Relaxed point defects in HfZr3Mn4Si4 (Pm)

Each is one defect in a periodic cell, named by the atoms that it adds and removes. Nearby atoms may have rearranged, and its site needn't be the most stable one. Unless it was free, the lattice is the bulk crystal's, which may come from another functional.

One Hf vacancy (Hf3Mn16Si16Zr12, net moment 0.8 μB), relaxed in r2SCAN:
47
Lattice="-6.5238 0 -7.6815 6.5392 0 -7.6831 -6.5315 -7.6933 0.0008" pbc="T T T"
Si -1.688 -1.867 -14.378
Zr -3.095 -3.839 -12.893
Si -5.047 -5.777 -12.533
Mn -7.451 -5.749 -11.994
Mn -0.919 -1.944 -11.995
Mn -5.57 -3.844 -11.056
Mn 0.945 0 -11.089
Si -1.494 0 -10.561
Si -1.482 -3.864 -10.542
Zr -3.423 -5.776 -10.168
Zr -3.405 -1.93 -10.158
Zr -6.68 -5.774 -9.039
Zr -0.147 -5.768 -9.034
Zr -6.678 -1.925 -9.033
Zr -0.148 -1.919 -9.04
Si -4.761 -3.848 -8.638
Si 1.771 -3.845 -8.639
Si -4.751 0 -8.636
Si 1.767 0 -8.646
Mn -2.298 -3.874 -8.133
Mn -8.83 -3.819 -8.132
Mn -2.31 0 -8.149
Mn 4.205 0 -8.143
Mn -10.741 -5.762 -7.21
Mn -4.19 -5.77 -7.216
Mn -4.21 -1.931 -7.211
Mn 2.341 -1.923 -7.216
Si -8.28 -5.77 -6.711
Si -1.695 -5.826 -6.695
Si -1.749 -1.923 -6.712
Hf -6.372 -3.87 -6.319
Hf 0.159 -3.823 -6.319
Hf 0.158 0 -6.328
Zr -3.102 -3.855 -5.211
Zr -3.118 0 -5.215
Zr 3.434 0 -5.21
Si -5.054 -1.917 -4.85
Si -5.032 -5.776 -4.822
Si 1.5 -1.918 -4.823
Mn -7.476 -5.785 -4.312
Mn -0.945 -1.908 -4.313
Mn -5.577 -3.849 -3.373
Mn 0.945 0 -3.369
Si -1.49 -3.829 -2.86
Si -1.507 0 -2.849
Zr -3.413 -5.763 -2.476
Zr -3.431 -1.917 -2.486

One Zr vacancy (Hf4Mn16Si16Zr11, net moment 0.8 μB), relaxed in r2SCAN:
47
Lattice="-6.5238 0 -7.6815 6.5392 0 -7.6831 -6.5315 -7.6933 0.0008" pbc="T T T"
Si -1.75 -1.937 -14.383
Hf 0.162 -0.007 -14
Zr -3.096 -3.846 -12.885
Si -5.031 -5.77 -12.499
Mn -7.453 -5.77 -11.995
Mn -0.942 -1.955 -11.982
Mn -5.569 -3.843 -11.059
Mn 0.963 -0.004 -11.06
Si -8.02 -7.692 -10.557
Si -1.552 -3.912 -10.539
Zr -3.41 -1.899 -10.158
Zr -6.662 -5.77 -9.044
Zr -0.161 -5.77 -9.038
Zr -6.681 -1.915 -9.042
Zr -0.15 -1.932 -9.043
Si -4.739 -7.683 -8.669
Si -4.739 -3.857 -8.669
Si -11.296 -7.686 -8.638
Si 1.767 -3.854 -8.639
Mn -8.832 -7.677 -8.145
Mn -8.832 -3.863 -8.145
Mn -2.321 -3.837 -8.148
Mn 4.211 -0.009 -8.149
Mn -10.738 -5.77 -7.197
Mn -4.195 -5.77 -7.24
Mn -4.217 -1.923 -7.206
Mn 2.315 -1.923 -7.207
Si -8.27 -5.77 -6.685
Si -1.743 -5.77 -6.708
Si -1.758 -1.909 -6.701
Hf -6.362 -7.688 -6.331
Hf -6.362 -3.852 -6.331
Hf 0.154 -3.84 -6.318
Zr -3.104 -7.689 -5.209
Zr -3.104 -3.851 -5.209
Zr -3.104 -0.001 -5.202
Si -5.032 -5.77 -4.831
Si -5.035 -1.925 -4.82
Si 1.496 -1.922 -4.821
Mn -7.452 -5.77 -4.308
Mn -0.95 -1.892 -4.3
Mn -5.608 -7.692 -3.385
Mn -5.608 -3.848 -3.385
Si -8.091 -7.628 -2.856
Si -1.496 -3.848 -2.876
Zr -3.418 -5.77 -2.485
Zr -3.418 -1.948 -2.476

One Mn vacancy (Hf4Mn15Si16Zr12, net moment 3.9 μB), relaxed in r2SCAN:
47
Lattice="-6.5238 0 -7.6815 6.5392 0 -7.6831 -6.5315 -7.6933 0.0008" pbc="T T T"
Si -1.758 -1.863 -14.441
Hf 0.181 0 -13.985
Zr -3.097 -3.846 -12.878
Si -5.029 -5.77 -12.48
Mn -7.478 -5.755 -11.987
Mn -0.947 -1.938 -11.988
Mn -5.58 -3.852 -11.045
Mn 0.965 0 -11.028
Si -1.494 0 -10.563
Si -1.494 -3.854 -10.533
Zr -3.418 -1.924 -10.154
Zr -3.408 -5.795 -10.126
Zr -6.683 -5.773 -9.028
Zr -0.131 -5.763 -9.034
Zr -6.662 -1.93 -9.033
Zr -0.152 -1.92 -9.029
Si -4.763 -3.848 -8.639
Si 1.768 -3.846 -8.64
Si -4.773 0 -8.622
Si 1.791 0 -8.6
Mn -2.311 -3.863 -8.134
Mn -8.842 -3.831 -8.133
Mn -2.315 0 -8.141
Mn -10.74 -5.76 -7.195
Mn -4.232 -5.747 -7.186
Mn -4.209 -1.933 -7.196
Mn 2.299 -1.946 -7.187
Si -1.765 -5.83 -6.759
Si -8.284 -5.766 -6.704
Si -1.752 -1.928 -6.705
Hf 0.141 -3.866 -6.312
Hf -6.39 -3.827 -6.311
Hf 0.155 0 -6.315
Zr -3.105 -3.848 -5.196
Zr -3.106 0 -5.202
Zr 3.41 0 -5.229
Si -5.049 -5.76 -4.809
Si -5.037 -1.923 -4.798
Si 1.482 -1.934 -4.81
Mn -7.479 -5.764 -4.316
Mn -0.948 -1.93 -4.317
Mn -5.587 -3.842 -3.363
Mn 0.957 0 -3.376
Si -1.502 -3.839 -2.851
Si -1.478 0 -2.885
Zr -3.425 -5.769 -2.472
Zr -3.416 -1.899 -2.444

One Si vacancy (Hf4Mn16Si15Zr12, net moment 1.3 μB), relaxed in r2SCAN:
47
Lattice="-6.5238 0 -7.6815 6.5392 0 -7.6831 -6.5315 -7.6933 0.0008" pbc="T T T"
Si -1.728 -1.916 -14.391
Hf 0.188 0 -14.02
Zr -3.101 -3.829 -12.892
Si -5.031 -5.752 -12.523
Mn -7.466 -5.771 -11.997
Mn -0.935 -1.923 -11.998
Mn -5.569 -3.848 -11.054
Mn 0.975 0 -11.099
Si -1.478 -3.843 -10.542
Si -1.468 0 -10.53
Zr -3.401 -5.748 -10.189
Zr -3.403 -1.931 -10.148
Zr -6.668 -5.799 -9.032
Zr -0.121 -5.757 -9.031
Zr -6.653 -1.937 -9.03
Zr -0.136 -1.894 -9.032
Si -4.744 -3.91 -8.619
Si 1.787 -3.783 -8.62
Si -4.74 0 -8.617
Mn -2.293 -3.851 -8.142
Mn -8.824 -3.842 -8.141
Mn -2.294 0 -8.133
Mn 4.229 0 -8.145
Mn -4.241 -6.005 -7.278
Mn 2.291 -1.689 -7.279
Mn -10.738 -5.737 -7.213
Mn -4.206 -1.956 -7.214
Si -8.295 -5.764 -6.703
Si -1.736 -5.777 -6.708
Si -1.763 -1.929 -6.704
Hf -6.372 -3.861 -6.327
Hf 0.159 -3.832 -6.328
Hf 0.114 0 -6.288
Zr -3.108 -3.865 -5.21
Zr -3.126 0 -5.2
Zr 3.442 0 -5.184
Si -5.043 -5.787 -4.812
Si -5.039 -1.941 -4.84
Si 1.488 -1.906 -4.813
Mn -7.481 -5.773 -4.308
Mn -0.949 -1.92 -4.309
Mn -5.577 -3.845 -3.372
Mn 0.953 0 -3.345
Si -1.486 -3.85 -2.86
Si -1.505 0 -2.851
Zr -3.411 -5.763 -2.466
Zr -3.409 -1.946 -2.506
